Relaxed structures from a DFT study of AlH2I adsorbed on Al/Ir-terminated IrAl(110)

They can include metastable forms and reference structures, such as a clean host or a free molecule. Learned potentials proposed many of the starting structures, and made any amorphous part.

A slab (Al33H2IIr32), relaxed in rev-vdW-DF2 with the first 32 atoms held:
68
Lattice="10.4141 0 0 -3.4714 9.8185 0 0 0 25" pbc="T T F"
Ir 0.868 1.227 6
Al 3.471 1.227 6
Ir 6.075 1.227 6
Al 8.678 1.227 6
Al 0 3.682 6
Ir 2.603 3.682 6
Al 5.207 3.682 6
Ir 7.81 3.682 6
Ir -0.868 6.136 6
Al 1.736 6.136 6
Ir 4.339 6.136 6
Al 6.943 6.136 6
Al -1.736 8.591 6
Ir 0.868 8.591 6
Al 3.471 8.591 6
Ir 6.075 8.591 6
Al 0 0 8.126
Ir 2.603 0 8.126
Al 5.207 0 8.126
Ir 7.81 0 8.126
Ir -0.868 2.455 8.126
Al 1.736 2.455 8.126
Ir 4.339 2.455 8.126
Al 6.943 2.455 8.126
Al -1.736 4.909 8.126
Ir 0.868 4.909 8.126
Al 3.471 4.909 8.126
Ir 6.075 4.909 8.126
Ir -2.603 7.364 8.126
Al 0 7.364 8.126
Ir 2.603 7.364 8.126
Al 5.207 7.364 8.126
Ir 6.081 1.222 10.194
Ir 0.841 1.257 10.234
Ir 2.59 3.687 10.215
Ir 7.847 3.656 10.22
Ir -0.86 6.137 10.199
Ir 4.336 6.137 10.198
Ir 0.867 8.591 10.195
Ir 6.068 8.594 10.197
Al 3.467 1.228 10.276
Al 8.668 1.212 10.278
Al 0.009 3.691 10.304
Al 5.212 3.684 10.252
Al 1.744 6.149 10.251
Al 6.943 6.131 10.273
Al -1.742 8.592 10.255
Al 3.464 8.584 10.267
Ir 4.372 2.473 12.257
Ir 0.849 4.932 12.329
Ir 6.047 4.903 12.268
Ir 2.583 7.353 12.275
Ir 7.799 7.386 12.271
Ir -0.885 9.786 12.261
Ir 4.311 9.79 12.272
Ir 9.475 2.464 12.425
Al 10.406 0.004 12.475
Al 6.922 2.461 12.528
Al 3.443 4.896 12.543
Al 8.628 4.963 12.478
Al 5.196 7.345 12.515
Al 1.709 9.816 12.499
Al 1.85 2.404 12.644
Al -0.02 7.35 12.564
H 9.536 2.029 14.009
H 1.636 2.542 14.442
Al 0.323 3.655 14.362
I -0.496 4.255 16.634

A slab (Al33H2IIr32), relaxed in rev-vdW-DF2 with the first 32 atoms held:
68
Lattice="10.4141 0 0 -3.4714 9.8185 0 0 0 25" pbc="T T F"
Ir 0.868 1.227 6
Al 3.471 1.227 6
Ir 6.075 1.227 6
Al 8.678 1.227 6
Al 0 3.682 6
Ir 2.603 3.682 6
Al 5.207 3.682 6
Ir 7.81 3.682 6
Ir -0.868 6.136 6
Al 1.736 6.136 6
Ir 4.339 6.136 6
Al 6.943 6.136 6
Al -1.736 8.591 6
Ir 0.868 8.591 6
Al 3.471 8.591 6
Ir 6.075 8.591 6
Al 0 0 8.126
Ir 2.603 0 8.126
Al 5.207 0 8.126
Ir 7.81 0 8.126
Ir -0.868 2.455 8.126
Al 1.736 2.455 8.126
Ir 4.339 2.455 8.126
Al 6.943 2.455 8.126
Al -1.736 4.909 8.126
Ir 0.868 4.909 8.126
Al 3.471 4.909 8.126
Ir 6.075 4.909 8.126
Ir -2.603 7.364 8.126
Al 0 7.364 8.126
Ir 2.603 7.364 8.126
Al 5.207 7.364 8.126
Ir 0.911 1.201 10.228
Ir 6.079 1.23 10.195
Ir 2.608 3.684 10.194
Ir 7.809 3.681 10.192
Ir -0.895 6.146 10.212
Ir 4.339 6.137 10.198
Ir 0.824 8.629 10.233
Ir 6.099 8.568 10.216
Al 8.683 1.225 10.271
Al 3.489 1.252 10.294
Al 0 3.674 10.262
Al 5.208 3.683 10.258
Al 1.74 6.139 10.273
Al 6.931 6.122 10.297
Al -1.744 8.583 10.306
Al 3.467 8.587 10.272
Ir -0.851 2.446 12.27
Ir 4.374 2.501 12.286
Ir 0.863 4.891 12.266
Ir 6.049 4.864 12.28
Ir 2.611 7.363 12.288
Ir 4.338 9.811 12.273
Al 10.363 0.013 12.443
Al 0.047 7.292 12.368
Ir 7.775 7.366 12.38
Al 5.261 0.032 12.461
Al 1.754 2.501 12.455
Al 8.666 4.858 12.467
Al 5.172 7.337 12.499
Ir -0.832 9.806 12.454
Al 6.971 2.443 12.561
Al 3.457 4.923 12.564
H 1.951 0.606 13.82
Al -0.286 8.928 14.645
I -2.314 7.259 15.161
H 0.497 9.28 15.972

A slab (Al33H2IIr32), relaxed in rev-vdW-DF2 with the first 32 atoms held:
68
Lattice="10.4141 0 0 -3.4714 9.8185 0 0 0 25" pbc="T T F"
Ir 0.868 1.227 6
Al 3.471 1.227 6
Ir 6.075 1.227 6
Al 8.678 1.227 6
Al 0 3.682 6
Ir 2.603 3.682 6
Al 5.207 3.682 6
Ir 7.81 3.682 6
Ir -0.868 6.136 6
Al 1.736 6.136 6
Ir 4.339 6.136 6
Al 6.943 6.136 6
Al -1.736 8.591 6
Ir 0.868 8.591 6
Al 3.471 8.591 6
Ir 6.075 8.591 6
Al 0 0 8.126
Ir 2.603 0 8.126
Al 5.207 0 8.126
Ir 7.81 0 8.126
Ir -0.868 2.455 8.126
Al 1.736 2.455 8.126
Ir 4.339 2.455 8.126
Al 6.943 2.455 8.126
Al -1.736 4.909 8.126
Ir 0.868 4.909 8.126
Al 3.471 4.909 8.126
Ir 6.075 4.909 8.126
Ir -2.603 7.364 8.126
Al 0 7.364 8.126
Ir 2.603 7.364 8.126
Al 5.207 7.364 8.126
Ir 6.121 1.193 10.235
Ir 0.834 1.26 10.234
Ir 2.591 3.689 10.191
Ir 7.843 3.667 10.232
Ir -0.875 6.138 10.196
Ir 4.325 6.143 10.192
Ir 0.865 8.594 10.197
Ir 6.029 8.621 10.219
Al 3.475 1.227 10.259
Al 8.687 1.239 10.323
Al 0.001 3.698 10.283
Al 5.195 3.686 10.262
Al 1.727 6.142 10.259
Al 6.936 6.147 10.261
Al -1.74 8.591 10.265
Al 3.449 8.572 10.287
Ir 2.586 0.016 12.264
Ir 4.3 2.466 12.265
Ir 0.858 4.954 12.27
Ir 6.04 4.952 12.266
Ir 2.553 7.339 12.287
Ir 7.781 7.376 12.268
Al 6.823 2.543 12.369
Al -3.444 9.785 12.401
Al 5.152 0 12.518
Al 1.768 2.476 12.459
Ir 9.471 2.535 12.468
Al 8.644 4.992 12.511
Al 5.181 7.342 12.475
Ir 4.294 9.813 12.478
Al 3.46 4.913 12.551
Al -0.042 7.391 12.557
H 4.56 9.198 13.984
Al 8.192 1.404 14.435
I 0.221 2.526 15.057
H 7.518 1.581 15.854

A slab (Al33H2IIr32), relaxed in rev-vdW-DF2 with the first 32 atoms held:
68
Lattice="10.4141 0 0 -3.4714 9.8185 0 0 0 25" pbc="T T F"
Ir 0.868 1.227 6
Al 3.471 1.227 6
Ir 6.075 1.227 6
Al 8.678 1.227 6
Al 0 3.682 6
Ir 2.603 3.682 6
Al 5.207 3.682 6
Ir 7.81 3.682 6
Ir -0.868 6.136 6
Al 1.736 6.136 6
Ir 4.339 6.136 6
Al 6.943 6.136 6
Al -1.736 8.591 6
Ir 0.868 8.591 6
Al 3.471 8.591 6
Ir 6.075 8.591 6
Al 0 0 8.126
Ir 2.603 0 8.126
Al 5.207 0 8.126
Ir 7.81 0 8.126
Ir -0.868 2.455 8.126
Al 1.736 2.455 8.126
Ir 4.339 2.455 8.126
Al 6.943 2.455 8.126
Al -1.736 4.909 8.126
Ir 0.868 4.909 8.126
Al 3.471 4.909 8.126
Ir 6.075 4.909 8.126
Ir -2.603 7.364 8.126
Al 0 7.364 8.126
Ir 2.603 7.364 8.126
Al 5.207 7.364 8.126
Ir 0.86 1.232 10.194
Ir 6.071 1.227 10.199
Ir 2.559 3.707 10.227
Ir 7.809 3.685 10.199
Ir -0.824 6.102 10.239
Ir 4.301 6.17 10.226
Ir 0.915 8.561 10.239
Ir 6.067 8.597 10.194
Al 3.47 1.226 10.259
Al 8.673 1.231 10.258
Al -0.023 3.66 10.28
Al 5.206 3.683 10.27
Al 1.738 6.135 10.297
Al 6.944 6.138 10.259
Al -1.739 8.593 10.268
Al 3.485 8.62 10.28
Ir 2.588 0.033 12.27
Ir 7.823 0.05 12.284
Ir 4.318 2.448 12.269
Ir 9.503 2.426 12.283
Ir 6.074 4.931 12.268
Ir 7.774 7.367 12.27
Al 3.532 4.866 12.399
Al -0.107 7.439 12.403
Al 5.193 0.05 12.526
Al 1.72 2.425 12.476
Ir 0.812 4.899 12.471
Al 8.627 4.906 12.526
Ir 2.596 7.42 12.471
Al 5.229 7.388 12.476
Al 6.905 2.481 12.555
Al -3.468 9.816 12.555
H 1.026 4.243 13.963
H 3.281 7.442 13.965
Al 1.548 6.27 14.343
I 1.567 6.257 16.807

A slab (Al33H2IIr32), relaxed in rev-vdW-DF2 with the first 32 atoms held:
68
Lattice="10.4141 0 0 -3.4714 9.8185 0 0 0 25" pbc="T T F"
Ir 0.868 1.227 6
Al 3.471 1.227 6
Ir 6.075 1.227 6
Al 8.678 1.227 6
Al 0 3.682 6
Ir 2.603 3.682 6
Al 5.207 3.682 6
Ir 7.81 3.682 6
Ir -0.868 6.136 6
Al 1.736 6.136 6
Ir 4.339 6.136 6
Al 6.943 6.136 6
Al -1.736 8.591 6
Ir 0.868 8.591 6
Al 3.471 8.591 6
Ir 6.075 8.591 6
Al 0 0 8.126
Ir 2.603 0 8.126
Al 5.207 0 8.126
Ir 7.81 0 8.126
Ir -0.868 2.455 8.126
Al 1.736 2.455 8.126
Ir 4.339 2.455 8.126
Al 6.943 2.455 8.126
Al -1.736 4.909 8.126
Ir 0.868 4.909 8.126
Al 3.471 4.909 8.126
Ir 6.075 4.909 8.126
Ir -2.603 7.364 8.126
Al 0 7.364 8.126
Ir 2.603 7.364 8.126
Al 5.207 7.364 8.126
Ir 6.113 1.194 10.226
Ir 0.824 1.262 10.239
Ir 2.605 3.679 10.199
Ir 7.855 3.657 10.226
Ir -0.86 6.132 10.194
Ir 4.343 6.136 10.199
Ir 0.875 8.585 10.194
Ir 6.028 8.621 10.239
Al 3.47 1.226 10.259
Al 8.676 1.229 10.297
Al 0.023 3.704 10.28
Al 5.208 3.681 10.27
Al 1.741 6.132 10.259
Al 6.944 6.138 10.259
Al -1.733 8.589 10.268
Al 3.458 8.562 10.28
Ir 4.34 2.433 12.268
Ir 0.911 4.938 12.284
Ir 6.095 4.916 12.268
Ir -2.588 7.332 12.27
Ir 2.591 7.314 12.284
Ir -0.832 9.815 12.27
Al 6.882 2.498 12.399
Al -3.364 9.743 12.403
Ir -0.812 2.466 12.471
Al 1.787 2.458 12.526
Al -1.721 4.939 12.476
Al 5.221 7.314 12.526
Al 1.713 9.795 12.476
Ir 4.347 9.763 12.471
Al 3.508 4.883 12.555
Al -0.003 7.366 12.555
H -1.026 3.12 13.963
H 3.661 9.744 13.964
Al 8.869 1.093 14.342
I 8.856 1.102 16.806
